Relaxed point defects in Ag2Te3O8 (P21/c)

Each is one defect in a periodic cell, named by the atoms that it adds and removes. Nearby atoms may have rearranged, and its site needn't be the most stable one. Unless it was free, the lattice is the bulk crystal's, which may come from another functional.

Te in place of one O atom (Ag16O63Te25, charge +4), loosely relaxed in r2SCAN:
104
Lattice="6.7095 -7.4134 -0.0333 6.7095 7.4134 -0.0333 0.9295 0 15.4103" pbc="T T T"
Te 11.901 -0.543 0.377
O 3.014 -1.18 0.524
O 8.302 -0.828 0.641
Te 4.848 -0.702 0.655
O 7.073 6.314 0.825
Ag 4.303 3.004 0.905
Ag 10.738 2.907 1.099
O 8.573 4.018 1.254
O 8.698 -3.249 1.484
O 11.6 0.682 1.803
O 5.264 -2.188 1.914
O 11.256 -2.15 2.014
O 4.466 0.563 2.017
Ag 7.806 2.292 2.187
Te 8.33 5.628 2.175
Ag 8.035 -5.148 2.319
Te 8.776 -1.82 2.756
O 5.545 -4.547 3.163
O 6.942 0.669 3.189
O 5.135 2.835 3.186
O 7.118 -6.787 3.401
O 7.006 4.738 3.372
O 7.284 -2.581 3.703
Te 5.321 -2.72 3.786
Te 5.216 0.927 3.823
Te 12.039 0.965 3.76
Te 5.145 4.691 3.752
O 3.465 -2.858 3.953
O 10.214 1.18 4.024
O 9.915 -2.847 4.135
O 3.417 0.979 4.3
O 11.84 -0.909 4.432
O 5.28 -0.914 4.504
Ag 2.731 -1.423 5.429
Te 8.807 2.009 5.526
O 5.858 1.416 5.601
O 12.502 1.391 5.626
O 5.571 4.279 5.618
O 5.75 -3.158 5.654
Te 2.062 1.888 5.656
Ag 9.588 -1.418 5.869
O 1.944 0.236 6.548
O 8.736 0.415 6.518
O 10.204 2.828 6.503
Ag 6.548 -0.844 6.647
O 3.502 2.644 6.638
Ag 6.525 6.519 6.592
Te 5.541 -4.558 6.937
Te 5.55 2.841 6.911
O 7.613 2.78 6.957
O 7.602 -4.763 7.131
O 6.628 -2.624 8.261
O 6.62 4.73 8.27
Te 8.634 -2.878 8.435
Te 8.748 4.629 8.387
O 10.73 -2.729 8.718
O 4.035 -2.587 8.726
Ag 7.694 0.983 8.7
Ag 7.691 -6.516 8.772
O 12.229 -0.342 8.781
O 5.62 -0.236 8.911
Te 12.181 -1.991 9.681
O 8.466 -1.362 9.679
O 8.565 3.205 9.662
O 8.425 6.049 9.698
O 8.377 -4.201 9.803
Te 5.45 -1.889 9.799
Ag 11.641 1.352 9.84
Ag 4.83 1.455 9.937
O 2.3 0.948 10.945
O 9.035 0.925 10.866
O 4.113 -0.942 11.129
O 10.983 2.92 11.073
O 10.74 -1.084 11.324
O 4.096 2.991 11.275
Te 8.885 -0.907 11.518
Te 9.181 2.769 11.498
Te 8.998 -4.653 11.624
Te 2.298 -0.913 11.551
O 7.088 -0.696 11.944
O 7.331 2.73 11.937
O 7.191 -4.863 12.11
O 7.27 6.556 12.121
O 8.814 -2.788 12.214
O 9.168 4.605 12.158
Ag 11.521 -2.444 12.942
Te 6.073 1.759 13.129
Ag 6.373 -2.386 13.19
Te 12.516 1.63 13.261
O 9.688 2.233 13.312
O 2.943 -0.55 13.437
O 9.491 -5.126 13.513
O 9.289 -0.567 13.558
Ag 7.457 4.974 13.889
O 5.891 3.349 14.128
O 5.692 -4.187 14.256
Ag 3.625 -2.935 14.354
O 7.321 1.038 14.369
O 7.066 -6.636 14.613
Te 9.259 -2.406 14.838
O 11.32 0.75 14.819
Te 2.894 0.791 14.758
O 4.827 0.951 14.823
Te 9.292 0.966 14.829

Te in place of one O atom (Ag16O63Te25, charge -2), loosely relaxed in r2SCAN:
104
Lattice="6.7095 -7.4134 -0.0333 6.7095 7.4134 -0.0333 0.9295 0 15.4103" pbc="T T T"
Te 12.052 -1.239 0.029
O 2.99 -0.97 0.266
Te 5.071 -0.887 0.559
Ag 6.074 -4.431 0.679
O 7.128 6.252 0.652
O 7.197 -1.057 0.963
Ag 4.197 2.688 0.967
Te 10.884 1 1.203
O 8.861 3.71 1.163
O 4.657 4.873 1.236
O 8.341 -3.593 1.252
O 4.814 -2.47 1.503
O 4.675 0.33 2.008
Te 8.464 -1.904 2.162
Ag 7.974 1.992 2.2
Te 8.648 5.138 2.35
Ag 7.993 -5.401 2.53
O 11.733 -0.113 2.7
O 5.157 2.685 3.199
O 7.402 4.256 3.366
O 5.417 -4.926 3.606
O 7.406 -2.346 3.604
O 7.009 0.655 3.555
Te 5.213 -2.865 3.829
Te 5.134 4.663 3.83
Te 5.193 0.883 3.879
O 3.218 -2.897 3.973
O 7.276 -6.814 4.096
O 9.988 -2.913 4.125
O 3.325 1.063 4.234
Te 12.102 0.735 4.344
O 10.192 0.952 4.547
O 5.018 -0.912 4.565
O 11.949 -0.979 5.146
Ag 2.604 -1.291 5.406
Ag 9.22 -1.409 5.495
Te 8.77 -5.401 5.618
Te 8.827 1.925 5.649
O 5.77 4.053 5.617
O 5.564 -3.128 5.806
O 5.656 1.308 5.799
O 12.451 1.38 6.151
Ag 6.44 -0.874 6.564
O 8.599 0.331 6.634
O 2.073 0.421 6.658
O 3.475 2.801 6.689
O 10.145 2.773 6.765
Ag 6.812 6.506 6.787
Te 5.501 2.813 6.993
O 7.614 -4.583 7.194
Te 5.503 -4.421 7.208
O 7.591 2.749 7.151
Te 8.691 -2.782 8.325
O 6.684 -2.522 8.268
Te 8.651 4.581 8.252
O 6.655 4.784 8.35
O 4.097 -2.612 8.647
O 10.787 -2.589 8.664
Ag 7.691 -6.395 8.808
Ag 7.682 0.94 8.788
O 5.555 -0.224 8.902
O 12.299 -0.235 8.941
O 1.86 -1.299 9.578
O 8.574 3.191 9.563
O 8.55 -4.121 9.67
O 8.542 -1.29 9.656
Te 5.427 -1.881 9.781
Te 12.13 -1.903 9.786
Ag 4.912 1.561 9.83
Ag 11.588 1.503 9.919
O 2.54 1.013 10.809
O 9.152 1.002 10.929
O 4.193 3.145 11.108
O 10.817 3.124 11.131
O 4.115 -1.096 11.162
O 10.806 -1.04 11.24
Te 2.279 -0.832 11.424
Te 8.998 2.894 11.445
Te 9.113 -4.574 11.541
Te 8.956 -0.869 11.515
O 7.237 -4.787 11.742
O 7.141 2.657 11.68
O 7.204 6.94 11.732
O 7.135 -0.624 11.836
O 8.728 4.731 11.984
O 8.898 -2.724 12.196
Ag 6.262 5.268 12.787
Ag 6.351 -2.237 12.997
Te 5.773 1.85 13.03
Te 5.957 -5.674 13.063
O 9.538 -5.14 13.284
O 2.857 -0.619 13.323
O 9.374 2.576 13.339
O 9.354 -0.455 13.419
O 5.581 3.515 13.832
O 5.849 -4.021 13.994
O 7.18 -6.411 14.237
O 7.195 1.259 14.18
Ag 3.759 -2.905 14.377
Ag 10.092 -3.146 14.494
Te 9.155 1.08 14.541
O 11.167 1.141 14.523
O 4.733 1.162 14.698
Te 2.892 0.511 14.844

Te in place of one O atom (Ag16O63Te25, charge -4), loosely relaxed in r2SCAN:
104
Lattice="6.7095 -7.4134 -0.0333 6.7095 7.4134 -0.0333 0.9295 0 15.4103" pbc="T T T"
O 2.877 -1.097 0.278
Te 4.877 -1.139 0.341
O 9.586 -0.867 0.423
Te 11.696 -0.87 0.64
Ag 4.299 -4.618 0.892
O 6.954 -1.004 1.009
Ag 3.568 3.132 1.048
O 7.004 6.199 0.98
O 8.354 -3.325 1.176
Te 5.911 1.974 1.156
O 8.512 3.807 1.243
O 4.688 -2.544 1.539
O 4.803 0.351 1.606
O 11.281 -2.192 1.925
O 11.554 0.543 1.909
Te 8.32 5.444 2.166
Ag 7.737 -5.076 2.261
Te 8.182 -1.735 2.298
Ag 8.684 2.005 2.683
O 5.308 -4.74 3.287
O 7.133 -6.773 3.429
O 7.128 4.658 3.407
O 7.16 -2.756 3.478
O 7.452 0.319 3.842
Te 12.047 0.831 3.868
Te 5.037 4.511 3.873
Te 5.003 -2.895 3.953
Te 5.623 0.907 4.131
O 10.197 0.944 4.206
O 3.596 1.404 4.214
O 9.904 -2.851 4.31
O 11.954 -1.039 4.407
O 9.87 4.136 4.413
O 5.117 -0.723 4.889
Ag 2.543 -1.497 5.437
Ag 9.223 -1.328 5.532
Te 2.296 2.016 5.491
O 5.758 -3.3 5.743
O 12.522 1.268 5.703
Te 8.88 1.939 5.785
O 6.022 1.565 5.916
O 5.698 4.36 5.853
O 2.122 0.337 6.35
Ag 6.617 6.576 6.617
Ag 6.581 -0.983 6.655
O 8.706 0.315 6.738
O 10.277 2.56 6.845
O 3.592 2.693 6.759
O 7.685 -4.85 7.143
Te 5.764 -4.619 7.13
Te 5.611 3.048 7.187
O 7.742 2.78 7.255
O 6.655 -2.815 8.198
O 6.744 4.81 8.18
Te 8.693 4.529 8.302
Te 8.853 -2.763 8.359
Ag 7.989 -6.568 8.652
O 4.144 -2.762 8.699
O 10.802 -2.496 8.824
O 5.605 -0.372 8.831
O 12.463 -0.192 8.862
Ag 7.632 0.988 8.87
O 8.359 -1.284 9.436
O 1.909 -1.323 9.609
O 8.649 -4.147 9.679
Te 5.523 -2.037 9.727
Ag 11.617 1.528 9.818
O 8.451 3.322 9.756
Ag 4.964 1.346 9.933
Te 12.23 -1.716 9.958
O 2.592 0.937 10.802
O 9.064 1.095 10.849
O 4.218 -1.116 11.122
O 10.907 3.107 11.078
O 11.245 -0.752 11.222
O 4.264 2.969 11.201
Te 2.389 -0.905 11.443
Te 9.133 -4.65 11.528
Te 8.859 -0.782 11.524
Te 9.131 2.868 11.598
O 7.272 -5.031 11.667
O 7.301 6.794 11.787
O 7.032 -0.473 11.929
O 7.28 2.784 12.043
O 8.985 4.713 12.155
O 8.843 -2.96 12.268
Ag 6.263 -2.242 12.89
Ag 6.348 5.337 13.045
Te 6.039 -5.728 13.078
Te 5.777 1.998 13.192
O 2.93 -0.565 13.303
O 2.848 2.181 13.36
O 9.676 2.36 13.367
O 9.383 -0.456 13.518
O 5.957 -4.059 13.936
O 5.413 3.664 13.964
O 7.329 -6.489 14.236
Ag 9.803 -2.776 14.352
Ag 10.283 4.384 14.357
Te 2.767 0.707 14.691
O 4.689 1.077 14.671
O 7.145 1.596 14.654
O 11.565 1.109 14.767
Te 9.705 0.723 14.925

Te in place of one O atom (Ag16O63Te25, charge +1, atomic moments summing to 0.8 μB), loosely relaxed in r2SCAN:
104
Lattice="6.7095 -7.4134 -0.0333 6.7095 7.4134 -0.0333 0.9295 0 15.4103" pbc="T T T"
O 2.978 -1.162 0.539
O 9.754 -1.171 0.498
Te 4.987 -0.962 0.548
Te 11.794 -0.903 0.635
O 7.126 -1.03 0.809
Ag 5.785 2.819 0.899
O 8.446 -3.448 1.04
Ag 10.754 2.863 0.968
O 7.144 6.497 1.029
O 8.451 3.976 1.319
O 4.992 0.417 1.82
O 5.049 4.974 1.796
Ag 7.175 -5.167 1.882
O 4.884 -2.443 1.887
Te 8.465 -1.745 1.916
O 11.426 0.424 1.979
Te 1.785 -1.719 2.153
Te 3.089 2.485 2.429
Ag 8.197 2.195 2.484
O 5.321 -4.696 3.215
O 6.986 -6.773 3.517
O 7.446 0.43 3.534
O 9.698 -3.455 3.552
O 7.062 -2.623 3.552
O 7.269 4.962 3.661
Te 5.217 -2.825 3.795
Te 5.614 0.859 3.793
Te 11.904 0.807 3.874
O 3.319 1.212 3.898
Te 5.442 4.572 3.855
O 3.401 -2.99 4.131
O 10.104 1.116 4.169
O 11.646 -1.085 4.436
O 5.119 -0.906 4.416
Ag 8.216 -1.47 5.135
Ag 2.603 -1.438 5.404
Te 8.706 -5.447 5.609
O 5.664 -3.262 5.706
Te 8.773 1.818 5.725
O 12.393 1.25 5.752
O 5.827 4.203 5.85
O 5.79 1.239 5.86
O 8.766 0.14 6.528
O 2.018 0.284 6.478
O 3.486 2.734 6.528
O 10.181 2.606 6.733
Ag 6.496 6.484 6.696
Ag 5.936 -0.933 6.8
Te 5.503 -4.645 7.022
O 7.569 -4.821 7.141
Te 5.558 2.757 7.056
O 7.611 2.568 7.234
Te 8.725 -2.722 8.414
O 6.69 -2.623 8.352
Te 8.714 4.623 8.404
O 6.703 4.746 8.371
O 4.096 -2.612 8.734
O 10.784 -2.579 8.714
Ag 7.779 -6.49 8.787
Ag 7.771 0.865 8.816
O 12.373 -0.279 8.931
O 5.636 -0.3 9.041
O 8.574 -4.134 9.688
O 1.846 -1.286 9.683
O 8.522 -1.284 9.71
O 8.597 3.25 9.705
Te 12.186 -1.933 9.819
Te 5.464 -1.98 9.884
Ag 5.001 1.441 10.046
Ag 11.711 1.444 9.98
O 2.46 1.009 10.919
O 9.194 1.012 10.91
O 4.149 -1.016 11.225
O 10.881 -0.99 11.178
O 4.234 3.1 11.157
O 10.956 3.075 11.163
Te 9.147 -4.544 11.533
Te 2.315 -0.847 11.542
Te 9.15 2.867 11.546
Te 9.062 -0.828 11.554
O 7.329 -4.697 11.941
O 7.324 2.695 11.918
O 7.224 6.785 11.913
O 7.274 -0.579 11.991
O 9.02 -2.694 12.192
O 8.984 4.708 12.161
Ag 6.481 -2.229 13.092
Ag 6.455 5.155 13.093
Te 6.003 1.761 13.233
Te 6.023 -5.607 13.305
O 2.809 -0.498 13.425
O 9.644 -0.416 13.4
O 3 2.37 13.401
O 9.636 2.433 13.423
O 5.801 -3.938 14.142
Ag 10.415 -2.812 14.244
O 5.812 3.409 14.151
Ag 3.597 -2.812 14.336
O 7.41 -6.199 14.467
O 7.376 1.225 14.453
Te 2.803 0.914 14.674
O 4.822 0.918 14.692
Te 9.486 0.957 14.689
O 11.485 1.135 14.803

Te in place of one O atom (Ag16O63Te25, charge +5, atomic moments summing to 0.8 μB), loosely relaxed in r2SCAN:
104
Lattice="6.7095 -7.4134 -0.0333 6.7095 7.4134 -0.0333 0.9295 0 15.4103" pbc="T T T"
Te 11.939 -0.58 0.422
O 3.011 -1.161 0.522
O 8.175 -0.801 0.652
Te 4.841 -0.673 0.662
O 7.088 6.309 0.847
Ag 4.326 2.984 0.929
Ag 10.74 2.89 1.091
O 8.606 4.024 1.274
O 8.752 -3.212 1.445
O 11.602 0.663 1.815
O 5.272 -2.18 1.912
O 11.347 -2.184 2.005
O 4.461 0.571 2.032
Ag 7.841 2.293 2.216
Te 8.367 5.623 2.211
Ag 8.036 -5.118 2.289
Te 8.786 -1.835 2.818
O 5.522 -4.55 3.141
O 6.955 0.658 3.176
O 5.156 2.823 3.204
O 7.135 -6.764 3.385
O 7.073 4.707 3.423
O 7.311 -2.656 3.688
Te 5.317 -2.728 3.778
Te 5.239 0.913 3.837
Te 12.06 0.962 3.766
Te 5.199 4.678 3.76
O 3.46 -2.839 3.958
O 10.238 1.151 4.044
O 9.938 -2.845 4.121
O 3.446 0.939 4.331
O 11.883 -0.92 4.433
O 5.331 -0.931 4.504
Ag 2.757 -1.425 5.472
Te 8.823 2.007 5.53
O 5.763 -3.171 5.636
O 5.891 1.41 5.608
O 5.564 4.28 5.634
O 5.825 -6.019 5.66
Te 2.083 1.882 5.663
Ag 9.738 -1.406 5.94
O 8.766 0.412 6.526
O 10.221 2.848 6.49
Ag 6.607 -0.845 6.636
O 1.961 0.242 6.574
O 3.529 2.641 6.636
Ag 6.557 6.52 6.577
Te 5.547 -4.555 6.93
Te 5.564 2.825 6.919
O 7.635 2.786 6.952
O 7.632 -4.742 7.135
O 6.625 -2.615 8.239
O 6.622 4.734 8.253
Te 8.612 -2.901 8.424
Te 8.768 4.625 8.383
O 10.73 -2.716 8.686
O 4.04 -2.604 8.723
O 12.223 -0.328 8.745
Ag 7.708 0.971 8.684
Ag 7.684 -6.517 8.772
O 5.613 -0.228 8.902
Te 12.186 -1.986 9.63
O 8.458 -1.378 9.7
O 8.552 3.203 9.664
O 8.426 6.04 9.698
O 8.352 -4.208 9.805
Te 5.453 -1.88 9.786
Ag 11.616 1.338 9.828
Ag 4.802 1.467 9.905
O 2.332 0.939 10.939
O 8.951 0.922 10.887
O 4.122 -0.979 11.128
O 10.967 2.891 11.075
O 4.078 3.005 11.259
O 10.699 -1.058 11.42
Te 2.306 -0.918 11.548
Te 8.836 -0.919 11.528
Te 9.161 2.77 11.492
Te 8.983 -4.668 11.623
O 7.039 -0.721 11.978
O 7.306 2.791 11.969
O 7.181 -4.911 12.1
O 7.28 6.568 12.128
O 8.781 -2.799 12.24
O 9.165 4.602 12.168
Ag 11.48 -2.486 12.856
Ag 6.301 -2.449 13.105
Te 6.038 1.792 13.111
Te 12.503 1.595 13.27
O 9.69 2.231 13.301
O 2.971 -0.546 13.429
O 9.499 -5.119 13.506
O 9.197 -0.57 13.611
Ag 7.422 4.978 13.863
O 5.748 3.412 14.083
O 5.686 -4.197 14.243
Ag 3.607 -2.927 14.367
O 7.304 1.179 14.384
O 7.049 -6.637 14.633
O 11.271 0.726 14.808
Te 2.895 0.789 14.752
O 4.824 0.975 14.838
Te 9.283 1.036 14.838
Te 9.246 -2.306 14.872

Te in place of one O atom (Ag16O63Te25, charge -1, atomic moments summing to 0.9 μB), loosely relaxed in r2SCAN:
104
Lattice="6.7095 -7.4134 -0.0333 6.7095 7.4134 -0.0333 0.9295 0 15.4103" pbc="T T T"
Te 12.041 -1.258 0.106
O 2.964 -0.959 0.295
Te 5.036 -0.881 0.548
Ag 6.073 -4.428 0.659
O 7.127 6.28 0.672
Ag 4.212 2.709 0.942
O 7.156 -1.053 0.973
O 8.353 -3.559 1.206
Te 10.868 1.006 1.194
O 8.78 3.814 1.218
O 4.78 4.845 1.405
O 4.795 -2.454 1.534
O 4.687 0.371 1.984
Te 8.412 -1.896 2.161
Ag 7.943 2.119 2.269
Te 8.605 5.291 2.334
Ag 8.022 -5.359 2.498
O 11.76 -0.104 2.679
O 5.227 2.72 3.184
O 7.269 4.441 3.378
O 7.025 0.655 3.517
O 5.371 -4.921 3.581
O 7.361 -2.466 3.585
Te 5.177 -2.865 3.81
Te 5.194 4.652 3.812
O 3.115 -2.841 3.913
Te 5.209 0.889 3.86
O 7.302 -6.763 4.055
O 10.024 -2.863 4.064
O 3.352 1.107 4.193
Te 12.133 0.74 4.319
O 5.034 -0.908 4.533
O 10.231 0.871 4.58
O 12.088 -1.032 5.054
Ag 2.598 -1.267 5.401
Ag 9.232 -1.437 5.475
Te 8.783 -5.376 5.611
O 5.814 4.026 5.578
Te 8.847 1.881 5.663
O 5.543 -3.149 5.796
O 5.665 1.296 5.778
O 12.471 1.34 6.137
Ag 6.412 -0.892 6.573
O 8.598 0.282 6.634
O 2.108 0.443 6.643
O 3.497 2.842 6.649
O 10.16 2.73 6.769
Ag 6.823 6.533 6.818
Te 5.524 2.804 6.974
O 7.597 2.708 7.133
O 7.622 -4.597 7.173
Te 5.517 -4.444 7.196
Te 8.697 -2.775 8.345
O 6.679 -2.544 8.269
Te 8.665 4.584 8.275
O 6.658 4.776 8.335
O 4.088 -2.632 8.659
O 10.781 -2.593 8.675
Ag 7.705 -6.393 8.808
Ag 7.67 0.932 8.793
O 5.548 -0.241 8.899
O 12.309 -0.246 8.946
O 1.851 -1.306 9.587
O 8.562 3.186 9.574
O 8.544 -4.129 9.676
O 8.53 -1.295 9.663
Te 5.426 -1.896 9.785
Te 12.135 -1.915 9.79
Ag 4.896 1.541 9.828
Ag 11.583 1.487 9.921
O 2.526 1 10.819
O 9.143 0.991 10.935
O 4.186 3.12 11.122
O 10.818 3.106 11.137
O 4.114 -1.102 11.166
O 10.804 -1.052 11.238
Te 2.28 -0.846 11.437
Te 9.102 -4.588 11.546
Te 8.956 -0.879 11.523
Te 9 2.88 11.454
O 7.14 2.658 11.693
O 7.229 -4.802 11.758
O 7.135 -0.64 11.848
O 7.203 6.917 11.753
O 8.74 4.718 12.001
O 8.897 -2.739 12.202
Ag 6.295 5.26 12.831
Ag 6.347 -2.255 13.005
Te 5.776 1.849 13.025
Te 5.946 -5.693 13.07
O 9.524 -5.152 13.3
O 2.861 -0.621 13.337
O 9.358 -0.466 13.428
O 9.373 2.559 13.351
O 5.585 3.511 13.852
O 5.83 -4.039 14.001
O 7.163 -6.446 14.249
O 7.186 1.24 14.18
Ag 3.74 -2.9 14.383
Ag 10.099 -3.116 14.462
O 11.158 1.123 14.546
Te 9.138 1.065 14.551
O 4.728 1.156 14.7
Te 2.876 0.55 14.826

O in place of one Ag atom (Ag15O65Te24, charge +1), loosely relaxed in r2SCAN:
104
Lattice="6.7095 -7.4134 -0.0333 6.7095 7.4134 -0.0333 0.9295 0 15.4103" pbc="T T T"
Ag 9.92 -3.623 0.005
O 2.595 -0.811 0.411
O 9.519 -1.112 0.609
Te 11.554 -0.907 0.663
Te 4.979 -0.825 0.675
O 2.124 1.905 0.722
O 6.944 -0.904 0.959
Ag 10.592 2.822 1.012
O 6.845 6.327 1.027
O 8.545 4.084 1.167
O 8.389 -3.238 1.418
O 4.638 -2.301 1.934
O 11.364 -2.366 1.958
O 4.687 0.513 1.956
O 11.37 0.493 1.951
Te 8.269 5.713 2.072
Te 8.3 -1.497 2.183
Ag 7.538 -4.916 2.265
Ag 7.86 2.346 2.259
O 5.395 -4.622 3.152
O 5.426 2.766 3.201
O 7.04 -6.674 3.318
O 6.975 -2.533 3.431
O 7.059 0.646 3.376
O 7.044 4.813 3.442
Te 5.147 -2.761 3.808
Te 5.265 0.925 3.808
Te 11.953 0.885 3.799
Te 5.194 4.583 3.798
O 10.142 1.127 4.134
O 3.355 -3.051 4.186
O 10.117 -3.026 4.233
O 3.447 1.122 4.174
O 11.877 -0.943 4.435
O 5.076 -0.927 4.467
Ag 2.57 -1.428 5.36
Ag 9.402 -1.423 5.431
O 5.75 -3.193 5.641
O 12.498 1.36 5.62
Te 2.134 1.972 5.552
Te 8.814 1.963 5.568
O 5.803 1.347 5.667
O 5.806 4.201 5.655
O 1.944 0.301 6.4
O 8.698 0.288 6.426
Ag 6.553 -0.896 6.59
O 10.221 2.656 6.624
Ag 6.549 6.505 6.607
O 3.521 2.628 6.664
O 7.626 -4.761 7.048
Te 5.604 -4.578 6.955
Te 5.591 2.813 6.958
O 7.627 2.621 7.094
O 6.712 -2.654 8.234
Te 8.773 4.597 8.345
O 6.723 4.74 8.263
Te 8.761 -2.803 8.395
Ag 7.821 -6.461 8.72
O 4.121 -2.637 8.693
O 10.828 -2.614 8.653
Ag 7.837 0.905 8.746
O 12.414 -0.295 8.836
O 5.698 -0.294 8.862
O 1.858 -1.318 9.621
O 8.568 -4.162 9.716
Te 12.234 -1.943 9.734
O 8.54 -1.334 9.665
O 8.615 3.222 9.658
Te 5.529 -1.945 9.766
Ag 4.986 1.4 9.894
Ag 11.764 1.388 9.925
O 2.484 0.985 10.852
O 9.106 0.974 10.897
O 4.222 -0.969 11.076
O 10.909 -0.978 11.074
O 4.309 3.023 11.092
O 11.021 2.976 11.1
Te 2.393 -0.871 11.46
Te 9.099 -0.903 11.524
Te 9.215 2.832 11.5
Te 9.239 -4.587 11.555
O 7.311 6.744 11.885
O 7.431 -4.76 12.026
O 7.303 -0.724 11.983
O 7.386 2.793 11.968
O 9.147 4.684 12.061
O 9.123 -2.749 12.173
Ag 6.525 5.08 12.979
Ag 6.617 -2.371 13.16
Te 6.054 1.76 13.168
O 2.948 -0.596 13.326
O 9.712 -0.426 13.335
Te 6.224 -5.734 13.413
O 3.098 2.217 13.368
O 9.745 2.421 13.38
O 5.728 3.417 14.044
O 6.013 -4.079 14.273
Ag 3.805 -2.785 14.296
O 7.443 1.139 14.324
O 7.659 -6.475 14.559
O 4.903 0.847 14.617
Te 9.474 0.944 14.603
Te 2.954 0.747 14.664
O 11.596 1.031 14.831

O in place of one Ag atom (Ag15O65Te24, charge -1), loosely relaxed in r2SCAN:
104
Lattice="6.7095 -7.4134 -0.0333 6.7095 7.4134 -0.0333 0.9295 0 15.4103" pbc="T T T"
Ag 3.378 3.73 0.012
O 2.813 -1.074 0.435
Te 4.918 -0.856 0.685
Te 11.575 -0.889 0.679
O 9.531 -0.751 0.749
O 1.648 1.49 0.869
O 6.902 6.155 0.861
O 6.938 -0.93 1.027
Ag 10.751 2.82 0.986
O 8.599 3.963 1.194
O 8.55 -3.174 1.382
O 11.633 0.538 1.937
O 4.667 -2.335 1.955
O 11.31 -2.273 2.012
O 4.63 0.473 1.998
Te 8.339 5.658 1.973
Te 8.342 -1.511 2.174
Ag 7.828 2.3 2.255
Ag 7.841 -4.82 2.556
O 5.233 -4.647 3.238
O 5.332 2.755 3.203
O 7.039 0.68 3.42
O 7.022 4.766 3.396
O 6.97 -2.648 3.475
O 7.112 -6.623 3.589
Te 5.146 -2.788 3.833
Te 5.235 0.918 3.817
Te 11.999 0.895 3.849
Te 5.204 4.59 3.814
O 3.339 -2.984 4.216
O 10.153 0.991 4.15
O 3.426 1.07 4.239
O 10.138 -3.042 4.283
O 11.917 -0.961 4.47
O 5.13 -0.933 4.484
Ag 2.561 -1.377 5.372
Ag 9.396 -1.421 5.425
Te 8.833 1.941 5.54
Te 8.836 -5.429 5.565
O 5.703 -3.207 5.698
O 5.774 1.341 5.693
O 12.395 1.327 5.747
O 5.813 4.184 5.671
O 8.693 0.291 6.439
O 1.947 0.321 6.472
Ag 6.538 -0.901 6.562
O 10.198 2.674 6.634
Ag 6.539 6.511 6.606
O 3.518 2.628 6.727
Te 5.565 -4.582 7.001
Te 5.599 2.806 6.964
O 7.598 -4.748 7.071
O 7.639 2.634 7.058
O 6.762 -2.591 8.241
Te 8.782 4.604 8.296
O 6.753 4.764 8.252
Te 8.791 -2.773 8.364
O 4.163 -2.616 8.639
O 10.864 -2.606 8.646
Ag 7.82 -6.447 8.738
Ag 7.844 0.922 8.742
O 5.7 -0.256 8.878
O 12.417 -0.287 8.877
O 1.91 -1.305 9.574
O 8.62 -1.3 9.633
O 8.653 3.218 9.6
O 8.602 -4.151 9.663
Te 5.538 -1.922 9.749
Te 5.548 5.465 9.788
Ag 11.787 1.43 9.945
Ag 5.025 1.453 9.93
O 9.273 0.968 10.848
O 2.531 0.991 10.854
O 10.946 -1.06 11.134
O 4.21 -1.036 11.092
O 4.276 3.074 11.112
O 11.005 3.062 11.085
Te 2.377 -0.874 11.437
Te 9.198 -4.561 11.525
Te 9.124 -0.881 11.516
Te 9.2 2.832 11.472
O 7.371 2.636 11.818
O 7.284 6.763 11.789
O 7.371 -4.775 11.879
O 7.32 -0.644 11.902
O 9.027 4.68 12.041
O 9.021 -2.727 12.127
Ag 6.504 5.153 12.991
Ag 6.581 -2.287 13.088
Te 6.041 1.723 13.175
Te 6.094 -5.683 13.263
O 2.935 -0.574 13.301
O 9.698 -0.43 13.348
O 9.688 2.425 13.339
O 2.979 2.332 13.382
O 5.871 3.398 14.01
O 5.964 -4.025 14.143
O 7.487 -6.478 14.304
Ag 3.785 -2.823 14.261
O 7.406 1.072 14.305
Te 2.817 0.828 14.606
Te 9.491 0.949 14.633
O 4.792 0.951 14.663
O 11.544 1.099 14.746
